Relaxed point defects in Cd2OS (I-42d)

Each is one defect in a periodic cell, named by the atoms that it adds and removes. Nearby atoms may have rearranged, and its site needn't be the most stable one. Unless it was free, the lattice is the bulk crystal's, which may come from another functional.

N in place of one O atom (Cd24NO11S12, charge +1), loosely relaxed in r2SCAN:
48
Lattice="2.7392 -8.2176 -5.4022 2.7392 8.2176 -5.4022 8.2176 -2.7392 5.4022" pbc="T T T"
O 5.535 -2.864 -8.01
Cd 6.951 -1.652 -6.792
Cd 4.198 1.644 -6.778
Cd 4.338 -3.967 -6.488
S 5.532 -0.046 -5.464
O 2.82 -2.79 -5.39
O 8.315 -2.719 -5.417
O 2.796 2.717 -5.432
S 5.85 -5.504 -5.215
Cd 3.763 -6.703 -4.298
Cd 3.953 -1.427 -4.066
Cd 9.299 -1.284 -4.076
Cd 7.156 1.34 -4.099
Cd 3.882 4.092 -4.081
Cd 7.298 -3.951 -3.9
Cd 12.245 -4.501 -3.604
S 5.325 -8.167 -2.865
O 2.711 -5.451 -2.793
O 2.879 -0.051 -2.775
S 5.473 2.653 -2.758
O 7.957 5.369 -2.774
S 10.906 -2.684 -2.691
O 8.219 0.017 -2.683
S 10.853 2.783 -2.715
O 8.276 -5.464 -2.576
S 5.538 -2.73 -2.604
Cd 6.638 -6.491 -1.479
Cd 1.231 -0.875 -1.546
Cd 3.99 -4.323 -1.386
Cd 4.147 0.999 -1.355
Cd 9.649 1.051 -1.368
Cd 9.027 -9.935 -1.317
Cd 6.921 -1.073 -1.285
Cd 6.777 4.183 -1.298
Cd 9.61 -4.376 -1.199
S 2.507 -2.641 -0.18
S 8.074 -8.039 -0.053
O 5.363 -5.418 -0.053
S 8.25 -2.704 0.108
O 5.481 -0.105 0.08
S 8.15 2.506 0.124
Cd 9.796 -6.787 1.347
Cd 6.487 -4.095 1.296
Cd 4.173 -1.457 1.254
Cd 10.001 -1.364 1.359
Cd 6.31 1.32 1.437
S 8.531 -0.43 3.248
N 8.442 -1.729 4.469

N in place of one O atom (Cd24NO11S12, charge +3), relaxed in r2SCAN:
48
Lattice="2.7392 -8.2176 -5.4022 2.7392 8.2176 -5.4022 8.2176 -2.7392 5.4022" pbc="T T T"
O 5.491 -2.771 -8.079
O 5.365 2.758 -8.117
Cd 6.994 -1.573 -6.902
Cd 4.11 1.609 -6.717
Cd 4.198 -3.341 -6.479
S 5.421 -5.526 -5.676
O 8.271 -2.716 -5.506
S 5.487 -0.121 -5.491
O 8.109 2.732 -5.423
S 5.31 5.497 -5.449
Cd 9.366 -1.249 -4.225
Cd 7.112 1.278 -4.107
Cd 3.82 4.064 -4.052
Cd 3.627 -6.842 -4.025
Cd 7.279 -3.802 -3.953
Cd 3.947 -1.448 -4
Cd 12.231 -4.411 -3.78
S 5.449 -8.105 -2.908
O 8.217 -0.073 -2.762
S 5.455 2.638 -2.774
O 8.047 5.397 -2.76
O 8.171 -5.369 -2.692
S 10.853 -2.685 -2.724
O 2.883 -0.131 -2.686
S 10.818 2.743 -2.653
S 5.482 -2.843 -2.6
S 1.054 2.197 -1.554
Cd 1.312 -1.073 -1.459
Cd 9.253 -9.951 -1.417
Cd 6.687 -6.466 -1.443
Cd 4.277 0.902 -1.408
Cd 9.601 0.949 -1.393
Cd 6.785 4.221 -1.387
Cd 3.948 -4.408 -1.295
Cd 6.929 -1.132 -1.34
Cd 9.43 -4.235 -1.212
S 8.219 -8.071 -0.202
O 10.943 -0.046 0.023
S 8.157 2.542 0.014
O 10.819 -5.389 0.084
O 5.536 -0.102 0.074
S 8.181 -2.604 0.265
Cd 6.476 -4.174 1.327
Cd 4.269 -1.466 1.256
Cd 6.244 1.52 1.257
Cd 9.725 -6.805 1.398
Cd 10.096 -1.47 1.4
N 8.602 -1.86 4.606

N in place of one O atom (Cd24NO11S12, atomic moments summing to 0.7 μB), relaxed in r2SCAN:
48
Lattice="2.7392 -8.2176 -5.4022 2.7392 8.2176 -5.4022 8.2176 -2.7392 5.4022" pbc="T T T"
N 5.481 -0.004 -10.758
O 5.468 -2.741 -8.1
Cd 6.847 -1.657 -6.759
Cd 4.106 1.648 -6.762
Cd 4.117 -3.838 -6.748
S 5.498 -5.465 -5.382
O 2.746 -2.751 -5.394
O 8.225 -2.73 -5.403
S 5.479 -0.003 -5.412
O 8.215 2.734 -5.404
Cd 3.84 -1.38 -4.055
Cd 7.116 1.364 -4.056
Cd 3.816 4.126 -4.064
Cd 3.847 -6.878 -4.029
Cd 7.148 -4.097 -4.044
Cd 12.59 -4.091 -4.036
Cd 9.314 -1.367 -4.047
S 5.516 -8.219 -2.665
O 2.764 -5.482 -2.681
O 8.215 -5.475 -2.68
S 5.486 -2.734 -2.69
S 10.925 -2.745 -2.67
O 2.752 0.012 -2.731
O 8.219 0.006 -2.709
S 5.474 2.76 -2.721
Cd 6.852 -1.074 -1.351
Cd 1.318 -1.029 -1.427
Cd 4.099 1.108 -1.361
Cd 6.87 -6.569 -1.326
Cd 4.11 -4.375 -1.34
Cd 9.581 -4.399 -1.321
Cd 9.572 1.1 -1.342
Cd 6.849 4.391 -1.348
S 8.277 -8.281 -0.022
S 2.685 -2.677 -0.042
S 8.208 -2.734 0.008
O 5.465 0.005 -0.014
O 10.96 0.01 -0.013
S 8.19 2.728 0.014
Cd 9.898 -6.882 1.344
Cd 6.569 -4.122 1.349
Cd 4.376 -1.367 1.33
Cd 9.872 -1.357 1.33
Cd 6.535 1.368 1.356
S 8.222 -5.511 2.668
O 5.459 -2.748 2.67
S 8.221 0.011 2.684
Cd 6.891 -1.71 3.985

N in place of one O atom (Cd24NO11S12, charge +2, atomic moments summing to 0.7 μB), loosely relaxed in r2SCAN:
48
Lattice="2.7392 -8.2176 -5.4022 2.7392 8.2176 -5.4022 8.2176 -2.7392 5.4022" pbc="T T T"
O 5.495 -2.89 -7.98
Cd 6.932 -1.649 -6.805
Cd 4.172 1.662 -6.763
Cd 4.364 -3.878 -6.362
S 5.518 -0.037 -5.482
O 8.118 2.762 -5.464
S 5.244 5.536 -5.525
O 2.786 -2.748 -5.384
O 8.302 -2.705 -5.431
O 2.757 2.717 -5.412
S 5.861 -5.518 -5.21
Cd 3.829 -6.694 -4.154
Cd 8.872 -6.684 -4.19
Cd 3.95 -1.39 -4.074
Cd 9.322 -1.278 -4.113
Cd 7.14 1.329 -4.109
Cd 3.844 4.071 -4.048
Cd 7.252 -3.87 -3.892
Cd 12.215 -4.517 -3.583
S 5.392 -8.195 -2.831
O 2.709 -5.438 -2.761
O 2.815 -0.065 -2.773
S 5.485 2.668 -2.762
O 8.022 5.392 -2.792
S 10.911 -2.662 -2.702
O 8.226 0.006 -2.72
S 10.821 2.755 -2.728
O 8.249 -5.413 -2.604
S 5.477 -2.712 -2.601
Cd 1.247 -1.01 -1.553
Cd 6.691 -6.498 -1.463
Cd 9.064 -9.825 -1.44
Cd 4.126 1.008 -1.426
Cd 9.614 1.032 -1.364
Cd 4 -4.332 -1.346
Cd 6.899 -1.05 -1.334
Cd 6.782 4.235 -1.33
Cd 9.602 -4.346 -1.236
S 8.171 -8.049 -0.055
O 5.451 -0.083 0.021
S 8.189 -2.703 0.068
S 8.154 2.556 0.083
Cd 4.201 -1.453 1.217
Cd 6.485 -4.125 1.271
Cd 9.98 -1.464 1.258
Cd 9.822 -6.756 1.385
S 8.725 -0.538 3.386
N 8.598 -1.754 4.526

N in place of one O atom (Cd64NO31S32, charge -1), relaxed in r2SCAN:
128
Lattice="0 -10.9568 -10.8043 -10.9568 0 -10.8043 10.9568 0 -10.8043" pbc="T T T"
O 0.003 -8.207 -29.694
Cd -1.377 -9.323 -28.387
O -2.736 -8.222 -27.017
O 2.742 -8.222 -27.006
Cd -3.83 -9.588 -25.666
Cd 1.648 -9.592 -25.663
Cd -1.653 -6.85 -25.664
S -5.474 -8.224 -24.305
S 0.001 -8.218 -24.307
Cd -1.374 -9.867 -22.957
Cd 4.114 -9.872 -22.959
Cd -4.109 -6.562 -22.96
Cd 1.366 -6.553 -22.959
Cd -1.374 -4.365 -22.958
Cd -6.882 -9.865 -22.948
O 5.484 -10.955 -21.612
S -8.198 -8.194 -21.582
S -2.74 -8.216 -21.603
S 2.737 -8.217 -21.615
O -0.001 -5.471 -21.609
S -2.767 -2.762 -21.589
Cd -9.929 -9.614 -20.299
Cd -4.404 -9.591 -20.261
Cd 1.09 -9.587 -20.258
Cd 6.591 -9.589 -20.256
Cd 4.397 -6.852 -20.26
Cd -6.557 -6.842 -20.25
Cd -1.084 -6.839 -20.258
Cd 1.094 -4.082 -20.269
Cd -1.033 -1.351 -20.303
Cd -4.402 -4.116 -20.25
S -8.201 -10.934 -18.904
O -5.47 -8.216 -18.903
O 0.001 -8.217 -18.91
O 5.478 -8.221 -18.906
S -8.216 -5.477 -18.901
S -2.742 -5.485 -18.904
S 2.737 -5.485 -18.915
O -0.003 -2.757 -18.894
S -2.755 -0.03 -18.902
Cd -6.843 -9.307 -17.554
Cd -1.369 -9.307 -17.556
Cd 4.109 -9.304 -17.553
Cd -9.584 -7.141 -17.557
Cd -4.108 -7.127 -17.554
Cd 1.369 -7.128 -17.551
Cd 6.852 -7.13 -17.56
Cd -6.852 -3.828 -17.554
Cd -1.375 -3.819 -17.561
Cd 4.103 -3.828 -17.563
Cd -4.117 -1.651 -17.551
Cd 1.375 -1.64 -17.587
S -5.473 -10.956 -16.199
S -0.003 -10.956 -16.205
O -2.738 -8.215 -16.213
O 2.737 -8.22 -16.203
S -5.48 -5.478 -16.207
S -0.004 -5.47 -16.216
S 5.477 -5.479 -16.208
S 10.956 -5.489 -16.215
O -2.742 -2.738 -16.203
O 2.734 -2.738 -16.214
S -0.001 -0.005 -16.209
Cd -3.821 -9.582 -14.855
Cd -7.127 -6.854 -14.857
Cd -1.651 -6.843 -14.86
Cd -9.306 -4.119 -14.864
Cd -3.827 -4.107 -14.858
Cd 1.65 -4.11 -14.862
Cd 7.127 -4.105 -14.851
Cd -7.137 -1.376 -14.853
Cd -1.65 -1.371 -14.854
Cd 3.826 -1.372 -14.862
Cd 1.638 -9.58 -14.83
Cd 3.828 -6.854 -14.849
O -2.756 -10.955 -13.525
S -5.482 -8.218 -13.509
S -0.025 -8.202 -13.513
O -8.215 -5.488 -13.514
O -2.742 -5.472 -13.512
O 2.735 -5.478 -13.509
O 8.219 -5.48 -13.509
S -10.932 -2.761 -13.515
S -5.473 -2.744 -13.513
S -0.002 -2.747 -13.5
S 5.471 -2.737 -13.501
O -2.741 0 -13.505
O 2.739 -0.003 -13.505
Cd -4.111 -6.559 -12.158
Cd 1.37 -6.592 -12.154
Cd -6.844 -4.401 -12.161
Cd 4.102 -4.395 -12.154
Cd -4.121 -1.084 -12.156
Cd 1.37 -1.093 -12.154
Cd -1.347 -9.928 -12.114
Cd -1.37 -4.406 -12.148
Cd 6.873 -1.09 -12.147
Cd -9.613 -1.032 -12.117
S -2.76 -8.202 -10.83
O -5.478 -5.479 -10.803
O 0 -5.488 -10.8
O 5.477 -5.478 -10.81
S -8.198 -2.758 -10.832
S -2.743 -2.739 -10.811
S 2.736 -2.741 -10.796
O -5.487 0 -10.808
O -0.001 -0.001 -10.805
N 10.956 -0.002 -10.805
Cd -1.092 -6.881 -9.461
Cd -4.396 -4.109 -9.452
Cd -6.591 -1.372 -9.455
Cd -1.092 -1.373 -9.454
Cd 4.402 -1.367 -9.457
Cd 1.083 -4.122 -9.449
S -2.736 -5.477 -8.11
O -5.478 -2.737 -8.102
O -0.003 -2.741 -8.104
O 5.468 -2.741 -8.098
S -2.743 0 -8.108
S 2.741 -0.002 -8.107
Cd -1.373 -3.829 -6.746
Cd -4.112 -1.651 -6.746
Cd 1.364 -1.648 -6.749
O -2.739 -2.736 -5.398
O 2.736 -2.741 -5.409
S 5.469 -0.001 -5.397
Cd -1.639 -1.378 -4.023
O 2.753 -0.003 -2.721

In in place of one Cd atom (Cd23InO12S12, charge +1), relaxed in r2SCAN:
48
Lattice="2.7392 -8.2176 -5.4022 2.7392 8.2176 -5.4022 8.2176 -2.7392 5.4022" pbc="T T T"
O 5.477 -2.741 -8.099
Cd 4.069 -3.805 -6.781
Cd 4.109 1.644 -6.768
Cd 6.813 -1.659 -6.727
S 5.455 -5.491 -5.413
O 8.202 -2.736 -5.408
S 5.478 0.023 -5.4
S 10.931 -0.002 -5.407
O 2.755 2.733 -5.423
O 8.205 2.75 -5.401
S 5.461 5.477 -5.398
O 2.815 -8.12 -5.303
Cd 3.82 -1.359 -4.062
In 3.892 -6.838 -4.05
Cd 7.138 -4.096 -4.038
Cd 12.602 -4.116 -4.043
Cd 9.279 -1.367 -4.043
Cd 7.123 1.387 -4.036
Cd 3.814 4.092 -4.046
O 2.807 -5.556 -2.805
S 5.463 -8.201 -2.699
O 8.22 -5.479 -2.712
S 5.46 -2.745 -2.713
S 10.959 -2.729 -2.719
O 2.733 0.005 -2.698
O 8.204 0.006 -2.697
S 5.465 2.75 -2.676
S 10.966 2.741 -2.676
Cd 9.586 -4.375 -1.36
Cd 1.373 -1.075 -1.354
Cd 6.844 -1.097 -1.355
Cd 4.134 1.056 -1.369
Cd 9.592 -9.848 -1.344
Cd 6.865 -6.524 -1.331
Cd 4.099 -4.381 -1.345
Cd 9.577 1.076 -1.347
Cd 6.849 4.397 -1.343
O 10.95 -5.474 -0.003
S 8.206 -2.748 -0.002
O 5.483 -0.001 0.011
S 8.233 2.752 -0.003
Cd 9.841 -6.83 1.329
Cd 4.411 -1.395 1.328
Cd 9.877 -1.382 1.32
Cd 6.565 -4.111 1.365
Cd 6.586 1.368 1.35
O 5.486 -2.724 2.721
S 8.235 -0.018 2.691

In in place of one Cd atom (Cd23InO12S12, charge +1), relaxed in HSE06:
48
Lattice="2.7392 -8.2176 -5.4022 2.7392 8.2176 -5.4022 8.2176 -2.7392 5.4022" pbc="T T T"
O 5.477 -2.742 -8.096
Cd 4.072 -3.815 -6.78
Cd 4.103 1.633 -6.763
Cd 6.816 -1.654 -6.729
S 5.448 -5.499 -5.404
O 8.202 -2.736 -5.406
S 5.478 0.021 -5.402
S 10.931 0.001 -5.406
O 2.754 2.735 -5.421
O 8.21 2.748 -5.397
S 5.465 5.476 -5.396
O 2.815 -8.123 -5.307
Cd 3.826 -1.361 -4.064
In 3.883 -6.839 -4.049
Cd 7.133 -4.098 -4.039
Cd 12.596 -4.118 -4.036
Cd 9.284 -1.363 -4.045
Cd 7.115 1.387 -4.035
Cd 3.822 4.094 -4.045
O 2.807 -5.555 -2.801
S 5.454 -8.193 -2.71
O 8.218 -5.479 -2.713
S 5.462 -2.747 -2.716
S 10.958 -2.728 -2.721
O 2.737 0.005 -2.701
O 8.203 0.007 -2.696
S 5.467 2.75 -2.676
S 10.971 2.741 -2.676
Cd 9.584 -4.369 -1.361
Cd 1.384 -1.086 -1.357
Cd 6.844 -1.105 -1.357
Cd 4.134 1.062 -1.368
Cd 9.587 -9.836 -1.349
Cd 6.862 -6.531 -1.335
Cd 4.109 -4.372 -1.34
Cd 9.577 1.083 -1.347
Cd 6.849 4.391 -1.34
O 10.951 -5.475 -0.008
S 8.205 -2.747 -0.002
O 5.482 -0.003 0.009
S 8.233 2.753 -0.001
Cd 9.836 -6.829 1.323
Cd 4.406 -1.392 1.331
Cd 9.873 -1.381 1.321
Cd 6.589 1.369 1.347
Cd 6.575 -4.11 1.367
O 5.485 -2.724 2.722
S 8.234 -0.017 2.691

In in place of one Cd atom (Cd23InO12S12, atomic moments summing to 0.5 μB), loosely relaxed in HSE06:
48
Lattice="2.7392 -8.2176 -5.4022 2.7392 8.2176 -5.4022 8.2176 -2.7392 5.4022" pbc="T T T"
O 5.474 -2.743 -8.104
Cd 4.074 -3.814 -6.784
Cd 4.109 1.645 -6.767
Cd 6.814 -1.66 -6.736
S 5.449 -5.496 -5.412
O 8.203 -2.737 -5.412
S 5.478 0.019 -5.405
S 10.929 0 -5.413
S 5.46 5.48 -5.403
O 2.808 -8.129 -5.318
In 3.868 -6.847 -4.055
Cd 3.823 -1.367 -4.071
Cd 3.818 4.094 -4.053
Cd 7.133 -4.094 -4.044
Cd 12.598 -4.111 -4.041
Cd 9.285 -1.367 -4.049
Cd 7.117 1.388 -4.04
O 2.801 -5.558 -2.805
S 5.456 -8.199 -2.709
O 8.213 -5.48 -2.721
S 5.461 -2.749 -2.715
S 10.955 -2.73 -2.715
O 2.731 0.001 -2.714
O 8.202 0.006 -2.703
S 5.463 2.748 -2.679
S 10.967 2.736 -2.683
Cd 9.584 -9.85 -1.352
Cd 9.578 -4.377 -1.365
Cd 1.374 -1.08 -1.362
Cd 6.846 -1.102 -1.36
Cd 4.123 1.057 -1.378
Cd 9.574 1.082 -1.351
Cd 6.86 -6.529 -1.337
Cd 4.096 -4.384 -1.348
Cd 6.851 4.393 -1.345
O 5.467 -5.471 -0.002
O 10.948 -5.478 -0.014
S 8.202 -2.748 -0.005
O 5.478 -0.003 -0.003
O 10.966 -0.005 -0.022
S 8.228 2.752 -0.002
Cd 9.843 -6.835 1.324
Cd 4.403 -1.387 1.327
Cd 9.868 -1.378 1.319
Cd 6.579 1.365 1.342
Cd 6.567 -4.114 1.363
O 5.478 -2.726 2.71
S 8.229 -0.016 2.688

Sc in place of one Cd atom (Cd63O32S32Sc, charge +1), relaxed in r2SCAN:
128
Lattice="0 -10.9568 -10.8043 -10.9568 0 -10.8043 10.9568 0 -10.8043" pbc="T T T"
Cd -1.381 -9.324 -28.342
S 0.01 -10.949 -27.008
Cd -3.833 -9.581 -25.652
Cd 1.658 -9.58 -25.645
Cd -1.652 -6.852 -25.649
O -8.226 -10.953 -24.294
O -2.743 -10.955 -24.31
O 2.739 -10.955 -24.307
S -0.001 -8.219 -24.31
Cd -6.835 -9.878 -22.96
Cd -1.369 -9.87 -22.958
Cd 4.103 -9.864 -22.954
Cd -4.102 -6.562 -22.958
Cd 1.371 -6.572 -22.958
Cd -1.363 -4.398 -22.957
O -5.48 -10.953 -21.597
O -0.001 -10.953 -21.608
S -8.265 -8.259 -21.566
S -2.736 -8.214 -21.616
S 2.737 -8.216 -21.607
S 8.211 -8.225 -21.607
O 0.002 -5.481 -21.61
S 2.726 -2.725 -21.587
O -10.881 -10.824 -21.476
Sc -9.922 -9.583 -20.26
Cd -4.365 -9.587 -20.256
Cd 1.089 -9.587 -20.256
Cd 6.544 -9.588 -20.257
Cd -1.085 -6.852 -20.259
Cd -6.556 -6.839 -20.256
Cd 4.385 -6.848 -20.261
Cd -4.388 -4.106 -20.259
Cd 1.087 -4.13 -20.247
Cd -1.115 -1.393 -20.237
S -8.269 -10.91 -18.951
O -10.881 -8.347 -19.039
S 8.213 -10.948 -18.911
O -5.48 -8.22 -18.92
O 0.001 -8.218 -18.909
O 5.474 -8.216 -18.909
S -2.736 -5.473 -18.916
S 2.745 -5.48 -18.902
S 8.225 -5.49 -18.887
O 0.003 -2.737 -18.908
O 5.475 -2.738 -18.904
Cd -6.838 -9.291 -17.555
Cd -1.368 -9.299 -17.557
Cd 4.104 -9.307 -17.56
Cd -9.589 -7.13 -17.565
Cd -4.107 -7.124 -17.563
Cd 1.368 -7.132 -17.559
Cd -6.858 -3.829 -17.56
Cd 4.113 -3.835 -17.55
Cd 6.83 -7.136 -17.548
Cd -1.368 -3.836 -17.547
Cd -4.121 -1.655 -17.549
Cd 1.363 -1.659 -17.547
S -0.001 -10.951 -16.206
S 5.478 -10.95 -16.203
O -8.23 -8.219 -16.223
O -2.743 -8.217 -16.207
O 2.74 -8.216 -16.209
O 8.225 -8.218 -16.215
S -5.488 -5.48 -16.215
S 0.007 -5.484 -16.198
S 5.483 -5.478 -16.197
S 10.953 -5.493 -16.217
O -2.74 -2.737 -16.208
O 2.741 -2.73 -16.214
S 5.46 -0.001 -16.221
Cd -3.834 -9.592 -14.865
Cd 1.661 -9.593 -14.869
Cd -7.136 -6.848 -14.858
Cd -1.656 -6.847 -14.858
Cd 3.822 -6.848 -14.859
Cd -9.313 -4.106 -14.854
Cd -3.837 -4.108 -14.857
Cd 1.657 -4.107 -14.854
Cd 7.133 -4.106 -14.854
Cd -7.134 -1.369 -14.853
Cd -1.657 -1.37 -14.852
Cd 3.825 -1.369 -14.846
O -2.729 -10.951 -13.498
S -5.48 -8.222 -13.511
S 0.014 -8.221 -13.507
S 5.465 -8.212 -13.492
O -8.224 -5.475 -13.507
O -2.74 -5.478 -13.507
O 2.74 -5.484 -13.496
O 8.223 -5.474 -13.505
S -5.485 -2.736 -13.499
S 0.006 -2.731 -13.513
S 5.485 -2.735 -13.508
Cd -1.379 -9.845 -12.173
Cd -4.12 -6.56 -12.164
Cd 1.362 -6.551 -12.159
Cd -6.858 -4.385 -12.152
Cd -1.371 -4.377 -12.164
Cd 4.111 -4.377 -12.157
Cd 1.368 -1.081 -12.151
Cd 6.836 -1.075 -12.159
Cd -9.584 -1.081 -12.141
Cd -4.105 -1.09 -12.148
O -5.481 -5.473 -10.805
O -0.002 -5.476 -10.803
O 5.474 -5.477 -10.807
S -2.737 -2.743 -10.794
S 2.74 -2.736 -10.808
S 8.226 -2.724 -10.821
O 5.473 0.001 -10.804
Cd -1.121 -6.82 -9.472
Cd -4.39 -4.112 -9.45
Cd 1.084 -4.088 -9.459
Cd -6.554 -1.377 -9.454
Cd -1.086 -1.362 -9.452
Cd 4.385 -1.369 -9.451
S 2.725 -5.491 -8.124
O 0.001 -2.733 -8.101
O 5.476 -2.743 -8.105
S -2.734 -0.001 -8.094
S 2.739 0 -8.105
Cd -1.364 -3.813 -6.751
Cd 1.37 -1.641 -6.752
Cd -4.105 -1.65 -6.75
O -2.735 -2.737 -5.4
O 2.732 -2.74 -5.401
Cd -1.648 -1.364 -4.057
S 0.001 -2.719 -2.687

Sc in place of one Cd atom (Cd23O12S12Sc, charge +1), loosely relaxed in HSE06:
48
Lattice="2.7392 -8.2176 -5.4022 2.7392 8.2176 -5.4022 8.2176 -2.7392 5.4022" pbc="T T T"
O 5.485 -2.738 -8.093
Cd 4.11 -3.825 -6.75
Cd 6.847 -1.639 -6.746
Cd 4.098 1.627 -6.75
O 2.745 -2.732 -5.405
O 8.213 -2.734 -5.41
S 5.478 0.016 -5.408
S 10.936 0.008 -5.406
O 2.759 2.735 -5.417
S 5.464 5.46 -5.407
O 2.829 -8.081 -5.265
S 5.415 -5.518 -5.341
Cd 7.13 -4.099 -4.054
Cd 3.825 -1.351 -4.05
Sc 3.769 -6.843 -4.043
Cd 12.588 -4.133 -4.03
Cd 9.288 -1.362 -4.047
Cd 7.118 1.386 -4.042
Cd 3.828 4.091 -4.037
S 5.436 -8.188 -2.766
O 2.817 -5.594 -2.839
O 8.221 -5.474 -2.716
S 5.466 -2.749 -2.716
S 10.963 -2.731 -2.72
O 2.737 0.018 -2.687
O 8.21 0.012 -2.699
S 5.47 2.736 -2.675
S 10.978 2.75 -2.667
Cd 9.581 -9.831 -1.364
Cd 6.848 -6.559 -1.372
Cd 4.116 -4.386 -1.356
Cd 9.588 -4.379 -1.36
Cd 6.842 -1.096 -1.359
Cd 6.851 4.39 -1.351
Cd 1.39 -1.074 -1.338
Cd 4.112 1.09 -1.331
Cd 9.584 1.082 -1.347
O 5.478 -5.481 -0.011
S 8.208 -2.743 -0.007
O 5.487 0 0.011
S 8.234 2.756 -0.005
Cd 9.828 -6.81 1.321
Cd 6.58 -4.118 1.349
Cd 4.402 -1.393 1.329
Cd 9.869 -1.379 1.328
Cd 6.592 1.37 1.351
O 5.495 -2.73 2.712
S 8.243 -0.008 2.704

Sc in place of one Cd atom (Cd23O12S12Sc, atomic moments summing to 0.5 μB), loosely relaxed in HSE06:
48
Lattice="2.7392 -8.2176 -5.4022 2.7392 8.2176 -5.4022 8.2176 -2.7392 5.4022" pbc="T T T"
O 5.485 -2.74 -8.096
Cd 4.106 1.636 -6.751
Cd 4.112 -3.82 -6.749
Cd 6.842 -1.641 -6.748
O 2.744 -2.733 -5.406
O 8.21 -2.735 -5.416
S 5.478 0.018 -5.404
S 10.936 0.007 -5.404
O 2.759 2.734 -5.423
S 5.461 5.463 -5.403
O 2.829 -8.078 -5.261
S 5.411 -5.517 -5.336
Cd 7.134 -4.095 -4.051
Sc 3.776 -6.844 -4.049
Cd 12.592 -4.131 -4.032
Cd 3.82 -1.354 -4.05
Cd 9.284 -1.368 -4.05
Cd 7.123 1.392 -4.039
Cd 3.823 4.088 -4.039
S 5.432 -8.18 -2.767
O 2.824 -5.601 -2.85
O 8.22 -5.476 -2.721
S 5.465 -2.749 -2.712
S 10.968 -2.731 -2.716
O 2.734 0.018 -2.69
O 8.209 0.009 -2.705
S 5.468 2.737 -2.668
S 10.981 2.75 -2.661
Cd 9.579 -9.841 -1.362
Cd 6.853 -6.552 -1.369
Cd 4.109 -4.391 -1.356
Cd 9.584 -4.385 -1.361
Cd 6.845 -1.09 -1.357
Cd 9.58 1.077 -1.35
Cd 1.39 -1.066 -1.334
Cd 4.107 1.084 -1.33
Cd 6.856 4.396 -1.35
O 5.475 -5.481 -0.014
S 8.208 -2.742 -0.004
O 5.485 -0.001 0.009
S 8.235 2.756 -0.003
Cd 9.834 -6.809 1.324
Cd 6.575 -4.122 1.349
Cd 4.405 -1.389 1.33
Cd 9.873 -1.375 1.328
Cd 6.589 1.366 1.35
O 5.494 -2.73 2.707
S 8.247 -0.009 2.709

Ga in place of one Cd atom (Cd23GaO12S12, charge +1), loosely relaxed in r2SCAN:
48
Lattice="2.7392 -8.2176 -5.4022 2.7392 8.2176 -5.4022 8.2176 -2.7392 5.4022" pbc="T T T"
O 5.486 -2.75 -8.088
Cd 4.092 -3.835 -6.763
Cd 4.143 1.616 -6.808
Cd 6.826 -1.622 -6.749
O 2.795 2.722 -5.452
O 8.176 -2.741 -5.415
S 5.473 0.019 -5.38
S 10.891 0.003 -5.428
O 8.199 2.746 -5.397
S 5.495 5.444 -5.413
S 5.328 -5.588 -5.307
O 2.899 -8.002 -5.195
Ga 3.879 -6.842 -4.057
Cd 7.095 -4.123 -4.069
Cd 3.789 -1.365 -4.052
Cd 3.825 4.089 -4.051
Cd 12.65 -4.063 -4.001
Cd 9.245 -1.366 -4.042
Cd 7.103 1.406 -4.012
O 2.89 -5.684 -2.927
S 5.338 -8.113 -2.817
O 8.204 -5.486 -2.736
S 5.453 -2.745 -2.72
S 10.932 -2.728 -2.722
O 2.722 0.012 -2.683
O 8.198 0.019 -2.682
S 5.448 2.759 -2.625
Cd 6.814 -6.538 -1.384
Cd 4.11 -4.432 -1.402
Cd 9.568 -4.397 -1.365
Cd 9.608 1.087 -1.36
Cd 9.627 -9.818 -1.316
Cd 6.828 -1.09 -1.345
Cd 1.388 -1.047 -1.29
Cd 4.092 1.073 -1.322
Cd 6.87 4.407 -1.322
O 10.946 -5.49 -0.012
S 8.203 -2.75 -0.007
O 5.47 0.005 0.028
S 8.297 2.783 0.009
Cd 9.861 -6.886 1.301
Cd 9.899 -1.385 1.296
Cd 6.609 1.389 1.327
Cd 6.572 -4.115 1.377
Cd 4.392 -1.382 1.358
S 8.286 -5.466 2.725
O 5.508 -2.704 2.742
S 8.246 -0.017 2.672

Ga in place of one Cd atom (Cd23GaO12S12, charge +1), relaxed in HSE06:
48
Lattice="2.7392 -8.2176 -5.4022 2.7392 8.2176 -5.4022 8.2176 -2.7392 5.4022" pbc="T T T"
O 5.488 -2.751 -8.085
Cd 4.09 -3.84 -6.767
Cd 4.133 1.602 -6.799
Cd 6.824 -1.619 -6.743
O 8.179 -2.737 -5.412
S 5.472 0.018 -5.376
S 10.887 0.006 -5.427
O 2.787 2.723 -5.446
O 8.204 2.745 -5.395
S 5.497 5.441 -5.412
S 5.333 -5.58 -5.317
O 2.9 -8.003 -5.191
Ga 3.863 -6.841 -4.054
Cd 7.092 -4.122 -4.07
Cd 3.796 -1.368 -4.054
Cd 3.832 4.089 -4.052
Cd 12.642 -4.065 -3.993
Cd 9.25 -1.361 -4.039
Cd 7.096 1.408 -4.012
O 2.883 -5.686 -2.927
S 5.346 -8.124 -2.808
O 8.2 -5.488 -2.738
S 5.457 -2.747 -2.724
S 10.929 -2.729 -2.723
O 2.728 0.011 -2.686
O 8.196 0.023 -2.681
S 5.452 2.76 -2.626
Cd 6.814 -6.545 -1.383
Cd 4.12 -4.425 -1.399
Cd 9.563 -4.391 -1.367
Cd 9.606 1.095 -1.359
Cd 9.624 -9.802 -1.319
Cd 1.399 -1.058 -1.294
Cd 6.828 -1.099 -1.348
Cd 4.093 1.079 -1.324
Cd 6.872 4.402 -1.318
O 10.946 -5.487 -0.018
S 8.202 -2.749 -0.009
O 5.472 0.005 0.023
S 8.296 2.785 0.01
Cd 9.853 -6.882 1.289
Cd 9.889 -1.388 1.299
Cd 6.613 1.389 1.324
Cd 6.583 -4.115 1.378
Cd 4.393 -1.385 1.352
S 8.289 -5.469 2.725
O 5.507 -2.703 2.744
S 8.247 -0.014 2.668
